Relaxed structures from a DFT study of a Se vacancy near the interface of amorphous HfO2 on monolayer WSe2

They can include metastable forms and reference structures, such as a clean host or a free molecule. Learned potentials proposed many of the starting structures, and made any amorphous part.

A periodic cell (H8Hf50O104Se31W16, charge -3, net moment 1 μB), relaxed in r2SCAN+rVV10:
209
Lattice="13.1978 0 0 0 11.4296 0 0 0 20.1295" pbc="T T T"
Se 5.274 0.615 1.375
Se 8.619 0.6 1.482
Se 6.906 3.463 1.457
Se 10.251 3.466 1.538
Se 5.208 6.321 1.531
Se 8.577 6.346 1.5
Se 6.974 9.186 1.459
Se 1.876 0.61 1.552
Se 11.881 0.613 1.619
Se 3.563 3.402 1.578
Se 0.294 3.495 1.569
Se 1.963 6.339 1.61
Se 11.893 6.336 1.582
Se 0.325 9.192 1.607
Se 10.264 9.2 1.573
Se 3.571 9.304 1.616
W 5.292 2.39 3.13
W 8.55 2.51 3.135
W 6.909 5.365 3.137
W 5.314 8.289 3.136
W 6.886 11.091 3.052
W 1.874 2.47 3.246
W 3.603 5.329 3.216
W 10.213 5.378 3.196
W 8.572 8.254 3.18
W 10.198 11.099 3.235
W 3.621 11.35 3.161
W 11.86 2.544 3.251
W 0.308 5.376 3.264
W 11.874 8.23 3.26
W 1.978 8.255 3.26
W 0.32 11.087 3.29
Se 8.429 0.627 4.82
Se 3.649 3.334 4.84
Se 6.897 3.406 4.784
Se 8.528 6.328 4.827
Se 5.277 6.359 4.782
Se 6.889 9.28 4.819
Se 3.711 9.357 4.807
Se 11.83 0.633 4.925
Se 0.287 3.485 4.94
Se 10.149 3.471 4.852
Se 1.995 6.321 4.906
Se 11.832 6.318 4.916
Se 0.333 9.171 4.941
Se 10.19 9.19 4.898
Se 2.019 0.627 4.96
H 3.037 5.919 6.943
H 5.928 6.672 6.987
O 5.491 3.477 7.292
H 8.518 7.14 7.257
H 0.428 0.348 7.446
O 3.572 6.128 7.73
O 0.171 10.883 7.723
O 1.01 2.087 7.766
O 10.998 2.57 7.806
O 6.19 6.36 7.872
O 8.459 7.755 8.006
Hf 6.024 1.782 8.105
O 2.866 9.404 8.209
O 4.098 0.986 8.272
O 8.019 1.404 8.486
O 13.144 5.039 8.546
Hf 12.745 3.15 8.585
O 1.083 7.689 8.551
Hf 5.039 4.764 8.706
O 11.985 8.667 8.927
O 6.089 11.17 8.951
Hf 2.459 1.907 9.068
O 3.24 3.807 9.144
O 10.739 6.404 9.062
Hf 3.026 7.541 9.119
Hf 0.711 9.678 9.098
Hf 9.978 2.064 9.332
Hf 10.067 8.267 9.315
Hf 4.13 10.505 9.282
O 5.061 8.554 9.358
Hf 6.882 7.512 9.466
O 8.812 3.782 9.623
Hf 12.795 6.704 9.576
O 5.866 2.932 9.724
O 9.916 11.267 9.691
O 2.158 11.415 9.795
O 8.175 9.225 9.877
Hf 7.853 11.256 9.893
O 11.882 1.354 10.137
O 0.915 2.949 10.213
O 6.522 5.536 10.166
O 4.095 6.056 10.231
O 11.329 3.638 10.335
Hf 9.975 5.199 10.632
O 1.665 6.256 10.613
O 2.292 9.051 10.633
O 8.855 7.046 10.747
O 13.11 10.584 10.915
Hf 7.356 3.329 11.036
Hf 2.425 4.387 10.98
O 8.4 1.464 11.113
O 3.233 2.11 11.119
O 13.159 8.034 11.214
O 10.545 9.017 11.23
Hf 11.231 11.156 11.261
O 11.632 6.064 11.427
O 4.313 10.777 11.357
O 6.441 7.862 11.592
O 7.084 10.52 11.695
Hf 12.706 2.672 11.759
Hf 1.753 10.984 11.838
Hf 5.279 6.085 11.898
Hf 1.764 7.753 12.15
Hf 8.495 8.777 12.08
O 8.922 4.333 12.153
O 6.314 1.939 12.344
Hf 4.411 1.301 12.449
O 0.939 4.229 12.372
O 3.831 4.663 12.377
O 6.418 4.484 12.496
O 3.868 7.813 12.466
O 0.776 1.23 12.639
O 11.24 1.322 12.564
Hf 5.325 9.387 12.61
Hf 11.746 7.665 12.68
O 9.381 10.662 12.903
Hf 7.66 0.528 13.159
O 1.409 9.49 13.167
O 11.827 3.725 13.302
O 2.974 0.166 13.372
O 9.782 8.066 13.528
O 0.473 7.081 13.595
O 5.615 11.296 13.637
O 7.206 8.955 13.721
O 8.618 2.244 13.822
O 11.985 9.476 13.768
O 3.688 2.48 14.001
Hf 7.872 4.217 13.959
Hf 0.073 5.044 14.113
O 8.005 6.221 14.129
O 5.265 6.301 14.069
Hf 10.599 2.401 14.195
O 11.467 6.198 14.167
Hf 4.262 4.364 14.437
Hf 1.867 1.512 14.479
O 2.671 5.619 14.538
O 4.857 9.003 14.621
O 0.677 3.097 14.81
Hf 10.272 9.976 14.797
O 10.644 0.558 15.04
O 6.222 3.845 15.046
O 7.673 0.049 15.142
O 9.633 4.266 15.144
Hf 6.667 7.562 15.115
Hf 9.777 6.485 15.188
Hf 3.543 7.302 15.233
Hf 0.377 9.327 15.152
O 1.175 11.25 15.449
Hf 5.607 10.758 15.605
O 2.222 8.68 15.752
O 10.194 8.305 16.006
O 11.485 2.614 16.081
O 13.17 5.137 16.116
O 11.963 10.134 16.245
O 5.213 7.124 16.415
O 2.268 2.088 16.478
O 4.198 4.002 16.531
O 7.958 6.854 16.473
O 13.162 7.82 16.615
O 6.671 9.383 16.618
O 6.035 1.14 16.723
O 3.979 11.105 16.801
O 8.091 2.873 16.853
Hf 0.229 3.202 16.892
O 9.553 10.664 16.863
Hf 11.412 0.58 17.024
Hf 8.219 0.787 17.034
O 2.971 6.537 17.019
Hf 6.156 3.377 17.062
O 10.2 5.832 17.117
Hf 10.083 3.728 17.251
Hf 1.924 0.128 17.414
O 0.055 1.179 17.588
Hf 12.407 6.153 17.816
Hf 1.73 7.954 17.806
O 9.937 1.659 17.893
Hf 10.621 9.014 17.882
O 6.448 5.12 18.016
Hf 3.174 3.122 18.113
O 11.896 4.114 18.123
Hf 4.721 6.423 18.222
O 1.419 9.893 18.228
O 1.377 3.765 18.368
Hf 8.13 6.404 18.363
Hf 5.029 0.523 18.523
O 7.287 0.018 18.613
O 8.809 8.399 18.619
Hf 6.963 9.401 18.646
O 5.183 2.611 18.657
O 3.068 1.135 18.793
O 0.804 6.581 18.844
O 11.391 7.54 18.808
O 11.354 10.734 18.76
O 8.984 4.55 18.91
O 6.424 7.447 18.9
O 3.598 7.996 18.932
O 3.592 4.958 19.135
O 5.144 10.046 19.086
H 4.048 8.835 19.215
H 2.7 5.288 19.359
H 8.519 3.993 19.556
H 11.84 10.908 19.579

A periodic cell (H8Hf50O104Se31W16, charge -3, net moment 1 μB), relaxed in r2SCAN+rVV10:
209
Lattice="13.1978 0 0 0 11.4296 0 0 0 20.1295" pbc="T T T"
Se 5.225 0.666 1.404
Se 6.895 3.522 1.438
Se 6.963 9.221 1.416
Se 3.523 3.433 1.533
Se 10.24 3.482 1.547
Se 8.546 6.384 1.524
Se 1.921 0.589 1.628
Se 8.508 0.612 1.56
Se 11.841 0.627 1.631
Se 0.282 3.473 1.613
Se 1.91 6.343 1.627
Se 11.858 6.346 1.594
Se 5.156 6.373 1.564
Se 0.279 9.207 1.623
Se 3.517 9.227 1.583
Se 10.21 9.227 1.611
W 5.269 2.526 3.079
W 8.511 2.594 3.147
W 6.877 5.388 3.14
W 6.703 10.986 3.116
W 3.541 5.301 3.222
W 10.188 5.389 3.212
W 8.487 8.297 3.212
W 5.312 8.389 3.154
W 3.733 11.115 3.196
W 1.946 2.508 3.267
W 11.824 2.533 3.277
W 0.268 5.378 3.281
W 1.922 8.249 3.282
W 11.838 8.237 3.281
W 0.275 11.089 3.307
W 10.158 11.123 3.261
Se 8.328 0.65 4.788
Se 6.862 3.458 4.788
Se 8.489 6.347 4.833
Se 5.226 6.399 4.758
Se 2.062 0.585 4.902
Se 3.664 3.362 4.875
Se 0.283 3.47 4.942
Se 10.126 3.491 4.878
Se 1.947 6.316 4.917
Se 11.797 6.325 4.938
Se 3.667 9.248 4.902
Se 10.141 9.213 4.915
Se 11.796 0.637 4.956
Se 0.287 9.186 4.964
Se 6.845 9.263 4.955
H 3.048 5.92 6.938
H 5.929 6.67 6.975
O 5.506 3.465 7.298
H 8.521 7.135 7.253
H 0.44 0.352 7.453
O 3.574 6.121 7.732
O 0.181 10.887 7.729
O 1.024 2.086 7.761
O 11.014 2.559 7.81
O 6.192 6.358 7.861
O 8.469 7.743 8.009
Hf 6.039 1.773 8.116
O 2.873 9.403 8.211
O 4.11 0.98 8.275
O 8.033 1.399 8.496
O 13.157 5.039 8.54
O 1.092 7.688 8.55
Hf 12.76 3.151 8.582
Hf 5.05 4.761 8.703
O 11.994 8.665 8.924
O 6.1 11.167 8.964
Hf 2.471 1.904 9.068
O 3.253 3.801 9.144
O 10.751 6.399 9.062
Hf 3.034 7.538 9.117
Hf 0.719 9.676 9.1
Hf 9.995 2.057 9.339
Hf 10.076 8.263 9.313
Hf 4.139 10.501 9.285
O 5.067 8.549 9.356
Hf 6.888 7.509 9.457
O 8.826 3.776 9.627
Hf 12.805 6.702 9.573
O 5.878 2.929 9.73
O 9.93 11.262 9.7
O 2.168 11.413 9.796
O 8.185 9.219 9.876
Hf 7.868 11.25 9.899
O 11.89 1.35 10.153
O 0.925 2.946 10.211
O 6.529 5.539 10.159
O 4.101 6.048 10.231
O 11.344 3.637 10.333
Hf 9.986 5.196 10.633
O 1.674 6.255 10.611
O 2.303 9.05 10.633
O 8.866 7.041 10.748
O 13.121 10.581 10.918
Hf 7.372 3.321 11.039
Hf 2.438 4.386 10.979
O 8.415 1.459 11.122
O 3.244 2.106 11.119
O 13.169 8.033 11.21
O 10.554 9.011 11.228
Hf 11.242 11.149 11.274
O 11.645 6.061 11.426
O 4.322 10.774 11.361
O 6.45 7.86 11.589
O 7.095 10.516 11.698
Hf 12.715 2.671 11.761
Hf 1.766 10.985 11.837
Hf 5.289 6.084 11.896
Hf 1.773 7.751 12.147
Hf 8.503 8.768 12.078
O 8.935 4.331 12.156
O 6.325 1.936 12.346
O 0.95 4.231 12.37
O 3.841 4.661 12.378
Hf 4.422 1.301 12.452
O 6.43 4.484 12.491
O 3.877 7.812 12.465
O 0.789 1.231 12.637
O 11.255 1.317 12.581
Hf 5.336 9.384 12.611
Hf 11.753 7.664 12.674
O 9.393 10.661 12.899
Hf 7.671 0.526 13.162
O 1.42 9.49 13.164
O 11.835 3.727 13.302
O 2.986 0.166 13.374
O 9.793 8.063 13.524
O 0.479 7.09 13.597
O 5.628 11.295 13.64
O 7.215 8.95 13.721
O 11.988 9.489 13.748
O 8.619 2.247 13.826
O 3.697 2.481 14.002
Hf 7.876 4.221 13.959
Hf 0.084 5.046 14.111
O 8.013 6.225 14.126
O 5.272 6.303 14.066
Hf 10.602 2.406 14.197
O 11.478 6.199 14.166
Hf 4.265 4.367 14.44
Hf 1.876 1.514 14.476
O 2.675 5.625 14.532
O 4.865 9.004 14.622
O 0.685 3.098 14.806
Hf 10.283 9.981 14.791
O 7.689 0.04 15.148
O 10.609 0.568 15.058
O 6.226 3.856 15.051
O 9.638 4.267 15.144
Hf 6.676 7.561 15.12
Hf 0.383 9.329 15.137
Hf 9.786 6.486 15.183
Hf 3.548 7.307 15.231
O 1.183 11.252 15.442
Hf 5.619 10.756 15.607
O 2.228 8.69 15.75
O 10.18 8.315 15.998
O 11.493 2.615 16.079
O 13.184 5.136 16.114
O 11.963 10.142 16.216
O 5.217 7.118 16.414
O 2.268 2.089 16.478
O 4.196 3.998 16.531
O 7.962 6.834 16.476
O 13.163 7.826 16.603
O 6.681 9.379 16.618
O 6.035 1.15 16.713
O 3.987 11.1 16.805
O 8.093 2.885 16.863
Hf 0.235 3.2 16.888
O 9.564 10.673 16.909
Hf 11.41 0.579 17.032
Hf 8.225 0.8 17.032
O 2.971 6.545 17.014
Hf 6.155 3.383 17.066
O 10.232 5.838 17.104
Hf 10.094 3.738 17.25
Hf 1.928 0.128 17.407
O 0.058 1.173 17.585
Hf 12.415 6.154 17.811
Hf 1.728 7.967 17.797
O 9.944 1.67 17.898
Hf 10.618 9.007 17.874
O 6.437 5.124 18.032
Hf 3.174 3.124 18.116
O 11.905 4.115 18.122
Hf 4.714 6.438 18.227
O 1.389 9.904 18.229
O 1.375 3.759 18.373
Hf 8.114 6.409 18.372
Hf 5.028 0.526 18.518
O 7.278 0.035 18.604
O 8.812 8.392 18.617
O 5.184 2.612 18.663
Hf 6.978 9.416 18.656
O 3.067 1.134 18.789
O 0.819 6.585 18.833
O 11.412 7.55 18.806
O 11.403 10.712 18.766
O 8.996 4.569 18.908
O 6.42 7.463 18.9
O 3.602 8.032 18.903
O 3.576 4.975 19.125
O 5.15 10.054 19.094
H 4.07 8.871 19.169
H 2.675 5.303 19.321
H 12.133 10.72 19.398
H 8.544 4.003 19.554

A periodic cell (H8Hf50O104Se31W16, charge -2), relaxed in r2SCAN+rVV10:
209
Lattice="13.1978 0 0 0 11.4296 0 0 0 20.1295" pbc="T T T"
Se 5.264 0.602 1.372
Se 8.657 0.604 1.454
Se 6.86 3.422 1.519
Se 10.256 3.474 1.534
Se 5.214 6.323 1.55
Se 8.566 6.338 1.513
Se 6.963 9.209 1.495
Se 1.91 0.611 1.574
Se 11.893 0.618 1.611
Se 3.576 3.438 1.568
Se 0.296 3.491 1.577
Se 1.962 6.344 1.618
Se 11.89 6.335 1.588
Se 0.326 9.195 1.613
Se 10.264 9.193 1.574
Se 3.565 9.283 1.612
W 6.933 11.185 3.037
W 8.594 2.469 3.138
W 5.117 2.322 3.171
W 1.925 2.514 3.246
W 3.603 5.339 3.235
W 6.905 5.362 3.155
W 10.207 5.378 3.204
W 8.578 8.247 3.185
W 5.279 8.291 3.155
W 10.21 11.099 3.231
W 3.656 11.312 3.182
W 11.855 2.534 3.253
W 0.309 5.376 3.267
W 11.876 8.232 3.263
W 1.974 8.259 3.272
W 0.325 11.094 3.293
Se 6.86 3.344 4.742
Se 8.464 0.628 4.846
Se 8.525 6.323 4.842
Se 5.283 6.362 4.803
Se 3.697 9.339 4.841
Se 6.891 9.325 4.782
Se 2.033 0.647 4.946
Se 11.839 0.629 4.929
Se 3.615 3.37 4.908
Se 0.291 3.479 4.932
Se 10.152 3.471 4.864
Se 1.98 6.326 4.916
Se 11.833 6.317 4.919
Se 0.327 9.181 4.95
Se 10.191 9.189 4.899
H 2.992 5.881 6.994
H 5.905 6.695 7.009
O 5.494 3.482 7.293
H 8.521 7.125 7.278
H 0.425 0.37 7.481
O 3.577 6.135 7.727
O 0.178 10.889 7.713
O 1.004 2.095 7.767
O 11.005 2.562 7.812
O 6.187 6.367 7.881
O 8.456 7.762 8.007
Hf 6.023 1.792 8.126
O 2.871 9.409 8.205
O 4.095 0.994 8.269
O 8.019 1.406 8.489
O 13.143 5.048 8.532
O 1.085 7.695 8.549
Hf 12.743 3.161 8.599
Hf 5.039 4.769 8.716
O 11.986 8.672 8.923
O 6.088 11.178 8.956
Hf 2.456 1.913 9.072
O 3.236 3.814 9.143
O 10.737 6.41 9.062
Hf 3.027 7.55 9.125
Hf 0.708 9.683 9.098
Hf 9.98 2.062 9.342
Hf 10.066 8.275 9.319
Hf 4.13 10.512 9.283
O 5.061 8.56 9.361
Hf 6.883 7.517 9.476
O 8.814 3.782 9.627
Hf 12.794 6.71 9.573
O 5.86 2.941 9.734
O 9.918 11.263 9.702
O 2.157 11.419 9.793
O 8.172 9.228 9.879
Hf 7.855 11.258 9.899
O 11.87 1.357 10.166
O 0.911 2.952 10.22
O 6.523 5.537 10.172
O 4.097 6.062 10.232
O 11.332 3.645 10.337
Hf 9.972 5.204 10.632
O 1.665 6.261 10.61
O 2.292 9.053 10.632
O 8.85 7.049 10.747
O 13.11 10.587 10.915
Hf 7.361 3.332 11.043
Hf 2.42 4.391 10.984
O 8.408 1.467 11.118
O 3.233 2.115 11.117
O 13.158 8.036 11.214
O 10.543 9.013 11.231
Hf 11.23 11.152 11.282
O 11.63 6.068 11.427
O 4.31 10.783 11.358
O 6.439 7.866 11.597
O 7.085 10.522 11.699
Hf 12.7 2.675 11.773
Hf 1.756 10.99 11.835
Hf 5.277 6.088 11.901
Hf 1.76 7.755 12.149
Hf 8.493 8.778 12.083
O 8.918 4.341 12.155
O 6.318 1.937 12.339
Hf 4.412 1.309 12.449
O 0.934 4.24 12.377
O 3.825 4.671 12.38
O 6.41 4.483 12.503
O 3.864 7.818 12.467
O 0.781 1.237 12.638
O 11.252 1.312 12.602
Hf 5.321 9.391 12.607
Hf 11.739 7.667 12.677
O 9.385 10.666 12.898
Hf 7.664 0.53 13.161
O 1.411 9.496 13.165
O 11.822 3.729 13.314
O 2.978 0.171 13.371
O 9.78 8.068 13.53
O 0.468 7.104 13.611
O 5.62 11.303 13.637
O 7.202 8.96 13.726
O 11.974 9.499 13.738
O 8.608 2.252 13.824
O 3.687 2.486 14.001
Hf 7.867 4.223 13.96
Hf 0.072 5.051 14.119
O 8.004 6.227 14.127
O 5.261 6.307 14.07
Hf 10.589 2.407 14.208
O 11.466 6.203 14.171
Hf 4.258 4.372 14.437
Hf 1.866 1.516 14.472
O 2.667 5.629 14.54
O 4.852 9.009 14.621
O 0.677 3.103 14.814
Hf 10.276 9.982 14.792
O 10.557 0.574 15.086
O 6.22 3.856 15.055
Hf 6.662 7.56 15.108
Hf 0.373 9.328 15.128
O 7.687 0.03 15.15
O 9.628 4.268 15.153
Hf 9.775 6.485 15.187
Hf 3.533 7.314 15.233
O 1.177 11.25 15.441
Hf 5.615 10.757 15.595
O 2.212 8.695 15.766
O 10.18 8.313 16.002
O 11.485 2.611 16.091
O 13.168 5.141 16.124
O 11.955 10.153 16.198
O 5.204 7.13 16.414
O 2.265 2.086 16.477
O 4.193 4.007 16.532
O 7.949 6.853 16.473
O 13.144 7.839 16.627
O 6.67 9.38 16.622
O 6.034 1.144 16.708
O 3.983 11.099 16.801
O 8.091 2.875 16.869
Hf 0.224 3.201 16.892
O 9.559 10.663 16.95
Hf 11.401 0.575 17.043
Hf 8.223 0.791 17.035
O 2.959 6.551 17.022
Hf 6.154 3.38 17.063
O 10.196 5.838 17.124
Hf 10.084 3.732 17.261
Hf 1.92 0.125 17.401
O 0.055 1.171 17.588
Hf 12.407 6.156 17.823
Hf 1.719 7.973 17.808
O 9.939 1.663 17.919
Hf 10.615 8.997 17.875
O 6.435 5.122 18.026
Hf 3.169 3.119 18.1
O 11.894 4.119 18.132
Hf 4.707 6.43 18.215
O 1.385 9.912 18.259
O 1.373 3.756 18.376
Hf 8.117 6.403 18.358
Hf 5.021 0.518 18.494
O 7.271 0.026 18.612
O 8.804 8.392 18.638
Hf 6.963 9.403 18.633
O 5.175 2.604 18.657
O 3.062 1.13 18.788
O 0.81 6.588 18.849
O 11.39 7.535 18.828
O 11.458 10.683 18.767
O 8.976 4.555 18.92
O 6.414 7.453 18.91
O 3.594 8.012 18.933
O 3.572 4.966 19.132
O 5.146 10.05 19.101
H 4.064 8.852 19.189
H 2.663 5.295 19.291
H 12.291 10.619 19.254
H 8.496 3.987 19.544

A periodic cell (H8Hf50O104Se31W16, charge -1, net moment 1 μB), relaxed in r2SCAN+rVV10:
209
Lattice="13.1978 0 0 0 11.4296 0 0 0 20.1295" pbc="T T T"
Se 5.289 0.618 1.392
Se 8.646 0.607 1.481
Se 6.896 3.447 1.503
Se 10.274 3.466 1.547
Se 5.239 6.332 1.544
Se 8.593 6.344 1.527
Se 6.981 9.202 1.497
Se 1.959 0.596 1.58
Se 11.91 0.613 1.601
Se 3.609 3.438 1.558
Se 0.326 3.479 1.579
Se 1.981 6.343 1.612
Se 11.911 6.328 1.591
Se 0.342 9.188 1.608
Se 10.277 9.196 1.577
Se 3.589 9.267 1.592
W 5.215 2.384 3.146
W 6.919 11.151 3.074
W 1.974 2.503 3.239
W 8.582 2.497 3.152
W 3.629 5.344 3.228
W 6.923 5.37 3.161
W 10.234 5.373 3.212
W 5.288 8.293 3.159
W 8.594 8.254 3.199
W 10.231 11.099 3.236
W 3.715 11.24 3.18
W 11.882 2.52 3.254
W 0.333 5.371 3.264
W 11.893 8.228 3.263
W 1.997 8.259 3.268
W 0.347 11.087 3.286
Se 8.485 0.63 4.842
Se 6.891 3.385 4.772
Se 8.551 6.323 4.845
Se 5.295 6.364 4.804
Se 6.903 9.295 4.81
Se 2.073 0.628 4.922
Se 11.868 0.621 4.93
Se 3.662 3.373 4.883
Se 0.33 3.468 4.923
Se 10.182 3.465 4.869
Se 2.001 6.323 4.907
Se 11.861 6.313 4.922
Se 0.346 9.179 4.947
Se 10.216 9.192 4.907
Se 3.713 9.313 4.859
H 5.854 6.698 7.023
H 2.918 5.836 7.051
O 5.474 3.47 7.289
H 8.501 7.093 7.286
H 0.395 0.386 7.504
O 3.554 6.133 7.72
O 0.153 10.897 7.711
O 0.976 2.113 7.772
O 11.01 2.528 7.836
O 6.156 6.353 7.879
O 8.425 7.754 7.992
Hf 5.998 1.784 8.142
O 2.846 9.414 8.197
O 4.065 0.996 8.268
O 7.999 1.393 8.486
O 13.128 5.072 8.508
Hf 12.725 3.193 8.619
O 1.063 7.705 8.552
Hf 5.011 4.759 8.721
O 11.961 8.675 8.917
O 10.71 6.418 9.041
O 6.062 11.174 8.951
Hf 2.429 1.918 9.077
O 3.201 3.821 9.149
Hf 3.007 7.556 9.125
Hf 0.679 9.691 9.105
Hf 10.036 8.284 9.305
O 5.032 8.558 9.346
Hf 4.106 10.511 9.28
Hf 9.964 2.042 9.364
Hf 6.856 7.506 9.47
O 8.798 3.767 9.616
Hf 12.763 6.724 9.569
O 5.828 2.938 9.737
O 9.9 11.234 9.723
O 2.125 11.422 9.788
O 8.136 9.218 9.859
Hf 7.839 11.246 9.892
O 0.872 2.946 10.238
O 6.502 5.517 10.171
O 4.082 6.069 10.225
O 11.789 1.352 10.278
O 11.324 3.658 10.335
Hf 9.947 5.207 10.607
O 1.646 6.27 10.616
O 2.269 9.065 10.63
O 8.81 7.043 10.723
O 13.084 10.598 10.926
Hf 7.341 3.333 11.037
Hf 2.381 4.395 10.997
O 8.405 1.463 11.113
O 3.2 2.109 11.118
O 13.133 8.046 11.21
O 10.508 8.993 11.22
O 11.596 6.083 11.41
O 4.293 10.783 11.353
Hf 11.191 11.119 11.351
O 6.405 7.859 11.581
O 7.072 10.514 11.691
Hf 12.662 2.668 11.812
Hf 1.732 11.019 11.826
Hf 5.25 6.081 11.896
O 8.89 4.354 12.133
Hf 1.73 7.767 12.144
Hf 8.46 8.755 12.07
O 6.301 1.921 12.306
Hf 4.399 1.304 12.436
O 0.897 4.26 12.387
O 3.786 4.682 12.385
O 6.371 4.465 12.506
O 3.832 7.821 12.458
Hf 5.288 9.382 12.603
O 0.778 1.26 12.656
O 11.272 1.257 12.736
Hf 11.706 7.672 12.669
O 9.378 10.674 12.88
Hf 7.649 0.529 13.137
O 1.375 9.524 13.165
O 2.966 0.175 13.368
O 11.804 3.724 13.35
O 9.747 8.052 13.503
O 0.447 7.132 13.627
O 5.614 11.305 13.63
O 7.155 8.943 13.707
O 11.91 9.547 13.671
O 8.566 2.261 13.8
Hf 7.855 4.235 13.942
O 3.693 2.489 13.994
Hf 0.058 5.066 14.142
O 7.988 6.235 14.097
O 5.233 6.311 14.062
Hf 10.545 2.415 14.25
O 11.455 6.206 14.162
Hf 4.267 4.373 14.44
Hf 1.879 1.536 14.472
O 2.66 5.616 14.575
O 4.801 9.008 14.625
O 0.703 3.14 14.839
Hf 10.226 10.045 14.793
O 6.23 3.877 15.062
O 9.616 4.268 15.141
Hf 6.646 7.545 15.097
Hf 0.338 9.401 15.063
O 7.72 11.355 15.117
Hf 9.761 6.496 15.163
O 10.254 0.658 15.278
Hf 3.498 7.303 15.257
O 1.212 11.248 15.442
Hf 5.633 10.734 15.572
O 2.07 8.612 15.78
O 10.164 8.351 15.94
O 11.932 10.3 16.045
O 11.51 2.605 16.1
O 13.161 5.191 16.162
O 7.953 6.827 16.443
O 5.191 7.107 16.406
O 2.288 2.084 16.482
O 4.215 3.993 16.53
O 6.073 1.132 16.646
O 6.694 9.337 16.581
O 12.899 8.009 16.82
O 4.007 11.076 16.8
Hf 8.305 0.778 16.948
O 8.129 2.862 16.856
Hf 0.246 3.219 16.902
Hf 11.406 0.582 17.132
Hf 6.193 3.391 17.063
O 10.216 5.839 17.097
O 2.947 6.582 17.065
O 9.615 10.607 17.134
Hf 10.096 3.729 17.263
Hf 1.955 0.143 17.407
O 0.087 1.189 17.598
Hf 1.687 8.006 17.835
Hf 10.811 8.91 17.796
Hf 12.381 6.122 17.913
O 9.966 1.686 17.985
O 6.449 5.13 18.034
Hf 3.211 3.119 18.098
O 11.903 4.096 18.168
Hf 4.736 6.47 18.23
Hf 8.167 6.423 18.334
O 1.392 9.95 18.31
Hf 5.084 0.501 18.443
O 1.414 3.771 18.376
O 7.313 0.045 18.541
O 5.224 2.587 18.645
O 8.879 8.361 18.583
Hf 7.087 9.419 18.557
O 11.71 10.563 18.712
O 3.114 1.127 18.785
O 9.004 4.562 18.918
O 0.814 6.61 18.88
O 11.294 7.422 18.936
O 6.462 7.484 18.892
O 3.603 8.074 18.916
H 12.637 10.455 18.99
O 3.617 4.975 19.133
H 4.107 8.906 19.142
O 5.248 10.055 19.094
H 2.7 5.295 19.255
H 8.5 3.984 19.509
